Relaxed point defects in Cd2ZnSe3 (Pnma)

Each is one defect in a periodic cell, named by the atoms that it adds and removes. Nearby atoms may have rearranged, and its site needn't be the most stable one. Unless it was free, the lattice is the bulk crystal's, which may come from another functional.

Na in place of one Cd atom (Cd15NaSe24Zn8, charge -1), relaxed in r2SCAN+rVV10:
48
Lattice="-6.861 0 7.3458 6.861 0 7.3458 0 12.7527 0" pbc="T T T"
Se 1.282 9.593 2.924
Cd -2.222 1.162 3.037
Cd -2.169 5.161 3.012
Zn -1.159 9.563 2.999
Se 1.989 1.197 3.147
Se 1.98 5.161 3.151
Se -1.935 7.567 4.179
Se -1.956 11.521 4.212
Cd 2.234 7.56 4.286
Zn 1.268 3.133 4.358
Se -1.192 3.159 4.41
Cd 2.253 11.627 4.351
Se -4.606 3.166 6.573
Zn -2.197 3.18 6.644
Se 2.19 3.302 6.589
Zn 4.644 3.144 6.662
Cd 5.644 7.49 6.715
Cd -1.21 7.589 6.695
Cd 5.785 11.521 6.678
Cd -1.244 11.632 6.739
Se -5.385 7.585 6.824
Se 1.479 7.62 6.797
Se 1.443 11.519 6.833
Se -5.311 11.6 6.866
Se 4.89 1.014 7.792
Se -1.295 1.275 7.883
Se 5.507 5.085 7.872
Cd -5.494 5.169 7.944
Se -1.473 5.194 7.86
Cd 1.462 1.178 7.98
Na -6.024 1.298 8.009
Cd 1.197 5.255 7.996
Zn -4.658 9.592 8
Zn 2.277 9.576 8.018
Se 4.721 9.534 8.101
Se -2.193 9.573 8.101
Se 1.265 9.542 10.241
Cd -2.225 1.194 10.335
Zn -1.19 9.56 10.324
Cd -2.2 5.159 10.385
Se 2.008 5.173 10.475
Se 1.94 1.187 10.559
Se -1.936 7.569 11.537
Se -1.915 11.536 11.527
Zn 1.264 3.214 11.734
Cd 2.239 7.554 11.665
Cd 2.204 11.53 11.706
Se -1.201 3.172 11.787

Na in place of one Cd atom (Cd15NaSe24Zn8, charge +1), loosely relaxed in r2SCAN+rVV10:
48
Lattice="-6.861 0 7.3458 6.861 0 7.3458 0 12.7527 0" pbc="T T T"
Se -0.63 1.261 1.236
Se 1.249 1.099 2.769
Se 1.171 9.505 2.808
Zn -1.267 9.561 3.01
Se 1.962 5.109 3.108
Cd -2.288 5.259 3.077
Cd -2.36 1.204 3.227
Cd 2.009 11.587 4.142
Zn 1.013 3.163 4.188
Se -2.077 7.639 4.244
Cd 2.117 7.532 4.258
Se -1.991 11.534 4.263
Se -1.374 3.281 4.521
Se 2.148 3.1 6.406
Zn 4.452 3.697 6.43
Se -4.732 3.056 6.596
Zn -2.364 3.373 6.729
Cd -1.267 7.679 6.738
Cd 5.636 7.662 6.738
Se -5.388 11.356 6.659
Se 1.446 11.517 6.714
Se -5.427 7.438 6.78
Se 1.412 7.552 6.767
Cd -1.222 11.566 6.758
Cd 5.809 11.695 7.007
Na -4.109 0.676 7.818
Cd 1.361 1.099 7.921
Se -1.372 1.306 7.87
Cd -5.653 5.053 7.941
Cd 1.164 5.126 7.867
Se 5.369 5.248 7.926
Se -1.495 5.273 7.894
Zn -4.691 9.438 7.906
Zn 2.158 9.528 7.951
Se 4.596 9.646 8.13
Se -2.262 9.64 8.204
Se 1.095 9.543 10.146
Cd -2.207 5.241 10.385
Se 1.912 5.196 10.375
Cd -1.357 0.988 10.454
Se 1.811 1.167 10.491
Zn -1.343 9.669 10.471
Cd 2.221 11.415 11.545
Se -2.057 7.629 11.598
Cd 2.089 7.586 11.602
Zn 1.318 3.307 11.728
Se -1.18 3.237 11.8
Se -2.135 11.649 11.779

Na in place of one Cd atom (Cd15NaSe24Zn8, atomic moments summing to 0.6 μB), relaxed in r2SCAN+rVV10:
48
Lattice="-6.861 0 7.3458 6.861 0 7.3458 0 12.7527 0" pbc="T T T"
Se 1.539 1.177 2.944
Se 1.19 9.55 2.861
Zn -1.252 9.589 2.985
Cd -2.324 1.231 3.089
Cd -2.188 5.264 3.073
Se 1.951 5.13 3.179
Se -2.052 7.656 4.24
Se -2.014 11.572 4.207
Cd 2.013 11.676 4.196
Zn 1.16 3.11 4.327
Cd 2.144 7.562 4.28
Se -1.293 3.24 4.482
Se 2.276 3.111 6.522
Se -4.71 3.18 6.588
Zn -2.33 3.389 6.662
Cd -1.274 7.614 6.75
Cd 5.648 7.629 6.708
Se -5.52 11.392 6.709
Cd -1.224 11.581 6.705
Zn 4.748 3.156 6.794
Se -5.41 7.459 6.813
Se 1.411 7.564 6.783
Se 1.443 11.514 6.765
Cd 5.593 11.72 6.801
Na -4.264 0.772 7.799
Se -1.439 1.289 7.843
Cd 1.311 1.137 7.932
Cd 1.276 5.138 7.898
Se -1.412 5.219 7.933
Se 5.339 5.241 7.894
Zn -4.741 9.492 7.93
Cd -5.707 5.085 8.028
Zn 2.182 9.524 7.984
Se 5.65 1.299 8.081
Se -2.28 9.63 8.122
Se 4.617 9.618 8.1
Se 1.135 9.542 10.185
Cd -1.468 1.076 10.441
Cd -2.238 5.207 10.413
Se 1.982 5.179 10.414
Zn -1.31 9.618 10.357
Se 1.806 1.173 10.509
Se -2.031 7.629 11.562
Cd 2.11 7.558 11.631
Cd 2.179 11.467 11.622
Se -2.129 11.598 11.609
Zn 1.257 3.282 11.724
Se -1.212 3.246 11.85
